Relaxed structures: P63/mmc Hf(0001) on Pnma NiSi(001)

10 cells of Hf(0001) on 5 of NiSi(001), with [14-50] along [120]; the film is strained by −0.3% and −2.7% in the plane and +0.5% along its normal. The learned potential PET-MAD placed the film on the substrate, for up to three pairs of terminations. DFT then relaxed up to 6 Å on each side of the interface, with the rest of the substrate held and the rest of the film rigid, and the same atoms of each slab alone.

The interface (Hf50Ni50Si50), relaxed in r2SCAN+rVV10:
150
Lattice="-6.657 5.109 0 -3.3285 -10.218 0 0 0 38.4" pbc="T T F"
Si -4.159 -9.282 6.944
Si -7.488 -4.173 6.944
Si -4.159 -4.173 6.944
Si -7.488 0.936 6.944
Si -4.159 0.936 6.944
Ni -5.825 -7.796 7.361
Ni -9.154 -2.687 7.361
Ni -5.825 -2.687 7.361
Ni -2.497 -2.687 7.361
Ni -5.825 2.421 7.361
Ni -9.153 -5.196 8.024
Ni -5.824 -5.196 8.024
Ni -2.496 -5.196 8.024
Ni -5.824 -0.087 8.024
Ni -2.496 -0.087 8.024
Si -7.489 -6.755 8.499
Si -4.161 -6.755 8.499
Si -7.489 -1.646 8.499
Si -4.161 -1.646 8.499
Si -0.832 -1.646 8.499
Si -9.153 -3.497 9.516
Si -5.825 -3.497 9.516
Si -2.496 -3.497 9.516
Si -5.825 1.612 9.516
Si -2.496 1.612 9.516
Ni -7.49 -5.085 10.071
Ni -4.161 -5.085 10.071
Ni -7.49 0.024 10.071
Ni -4.161 0.024 10.071
Ni -0.833 0.024 10.071
Ni -4.161 -7.619 10.732
Ni -7.489 -2.51 10.732
Ni -4.161 -2.51 10.732
Ni -0.832 -2.51 10.732
Ni -4.161 2.599 10.732
Si -5.824 -6.025 11.328
Si -2.496 -6.025 11.328
Si -5.824 -0.916 11.328
Si -2.496 -0.916 11.328
Si -5.824 4.193 11.328
Si -4.161 -9.304 12.243
Si -7.489 -4.195 12.243
Si -4.161 -4.195 12.243
Si -7.489 0.914 12.243
Si -4.161 0.914 12.243
Ni -5.825 -7.705 12.832
Ni -9.153 -2.595 12.832
Ni -5.825 -2.595 12.832
Ni -2.496 -2.595 12.832
Ni -5.825 2.513 12.832
Ni -9.153 -5.15 13.514
Ni -5.825 -5.15 13.514
Ni -2.496 -5.15 13.514
Ni -5.825 -0.041 13.514
Ni -2.496 -0.041 13.514
Si -7.489 -6.749 14.103
Si -4.161 -6.749 14.103
Si -7.489 -1.64 14.103
Si -4.161 -1.64 14.103
Si -0.832 -1.64 14.103
Si -9.149 -3.476 15.031
Si -5.822 -3.473 15.024
Si -2.498 -3.473 15.021
Si -5.826 1.639 15.024
Si -2.495 1.638 15.025
Ni -7.479 -5.076 15.619
Ni -4.159 -5.075 15.608
Ni -7.485 0.037 15.601
Ni -4.156 0.045 15.608
Ni -0.831 0.037 15.615
Ni -4.161 -7.631 16.303
Ni -7.48 -2.523 16.307
Ni -4.155 -2.511 16.295
Ni -0.839 -2.502 16.29
Ni -4.165 2.606 16.297
Si -5.82 -6.06 16.902
Si -2.491 -6.065 16.877
Si -5.813 -0.937 16.888
Si -2.505 -0.928 16.898
Si -5.825 4.172 16.891
Si -4.164 -9.3 17.816
Si -7.469 -4.187 17.83
Si -4.152 -4.191 17.783
Si -7.477 0.932 17.764
Si -4.164 0.969 17.811
Ni -5.791 -7.717 18.513
Ni -9.146 -2.632 18.472
Ni -5.797 -2.627 18.468
Ni -2.508 -2.61 18.473
Ni -5.849 2.515 18.503
Ni -9.138 -5.142 19.004
Ni -5.799 -5.14 19.024
Ni -2.479 -5.119 18.976
Ni -5.817 0.008 18.997
Ni -2.531 0.002 19.013
Si -7.474 -6.541 19.541
Si -7.467 -1.452 19.46
Si -0.874 -1.377 19.542
Si -4.1 -6.537 19.561
Si -4.172 -1.421 19.557
Hf -7.518 1.247 20.622
Hf -4.104 -9.029 20.748
Hf -4.176 -3.934 20.689
Hf -4.164 1.181 20.807
Hf -7.467 -3.965 20.865
Hf -5.761 -6.603 21.538
Hf -5.834 3.723 21.546
Hf -2.333 -6.462 21.557
Hf -5.906 -1.286 21.562
Hf -2.584 -1.347 21.616
Hf -2.325 1.382 23.636
Hf -9.308 -4.53 23.709
Hf -7.71 0.451 23.676
Hf -3.98 -3.588 23.837
Hf -6.458 -5.568 24.039
Hf -7.048 -2.554 23.951
Hf -4.483 -0.596 24.025
Hf -5.253 2.369 24.012
Hf -3.479 -6.678 24.119
Hf -1.46 -1.593 24.141
Hf -5.105 -7.001 26.45
Hf -8.101 -5.979 26.45
Hf -2.775 -4.957 26.45
Hf -5.771 -3.936 26.45
Hf -8.767 -2.914 26.45
Hf -3.441 -1.892 26.45
Hf -6.437 -0.87 26.45
Hf -1.111 0.151 26.45
Hf -4.107 1.173 26.45
Hf -7.102 2.195 26.45
Hf -3.308 -6.701 29.018
Hf -6.304 -5.679 29.018
Hf -9.3 -4.657 29.018
Hf -3.974 -3.635 29.018
Hf -6.97 -2.614 29.018
Hf -1.644 -1.592 29.018
Hf -4.64 -0.57 29.018
Hf -7.635 0.452 29.018
Hf -2.31 1.473 29.018
Hf -5.305 2.495 29.018
Hf -5.084 -7.005 31.46
Hf -8.08 -5.983 31.46
Hf -2.754 -4.962 31.46
Hf -5.75 -3.94 31.46
Hf -8.746 -2.918 31.46
Hf -3.42 -1.896 31.46
Hf -6.416 -0.874 31.46
Hf -1.09 0.147 31.46
Hf -4.086 1.169 31.46
Hf -7.081 2.191 31.46

The strained slab of P63/mmc Hf(0001) alone (Hf50), relaxed in r2SCAN+rVV10:
50
Lattice="-6.657 5.109 0 -3.3285 -10.218 0 0 0 23.04" pbc="T T F"
Hf -5.052 -6.989 6.529
Hf -8.048 -5.967 6.529
Hf -2.722 -4.946 6.528
Hf -5.718 -3.924 6.528
Hf -8.715 -2.901 6.529
Hf -3.389 -1.879 6.529
Hf -6.384 -0.858 6.528
Hf -1.059 0.164 6.528
Hf -4.054 1.185 6.529
Hf -7.05 2.207 6.529
Hf -3.27 -6.693 8.919
Hf -6.266 -5.672 8.918
Hf -9.261 -4.65 8.918
Hf -3.935 -3.628 8.918
Hf -6.931 -2.606 8.918
Hf -1.605 -1.584 8.918
Hf -4.602 -0.562 8.919
Hf -7.597 0.459 8.918
Hf -2.271 1.481 8.918
Hf -5.267 2.503 8.918
Hf -5.072 -6.973 11.522
Hf -8.068 -5.951 11.522
Hf -2.742 -4.93 11.522
Hf -5.738 -3.908 11.522
Hf -8.734 -2.886 11.522
Hf -3.408 -1.864 11.522
Hf -6.404 -0.842 11.522
Hf -1.078 0.179 11.522
Hf -4.074 1.201 11.522
Hf -7.07 2.223 11.522
Hf -3.276 -6.673 14.09
Hf -6.271 -5.651 14.09
Hf -9.267 -4.629 14.09
Hf -3.941 -3.608 14.09
Hf -6.937 -2.586 14.09
Hf -1.611 -1.564 14.09
Hf -4.607 -0.542 14.09
Hf -7.603 0.48 14.09
Hf -2.277 1.501 14.09
Hf -5.273 2.523 14.09
Hf -5.051 -6.977 16.532
Hf -8.047 -5.955 16.532
Hf -2.721 -4.934 16.532
Hf -5.717 -3.912 16.532
Hf -8.713 -2.89 16.532
Hf -3.387 -1.868 16.532
Hf -6.383 -0.847 16.532
Hf -1.057 0.175 16.532
Hf -4.053 1.197 16.532
Hf -7.048 2.219 16.532
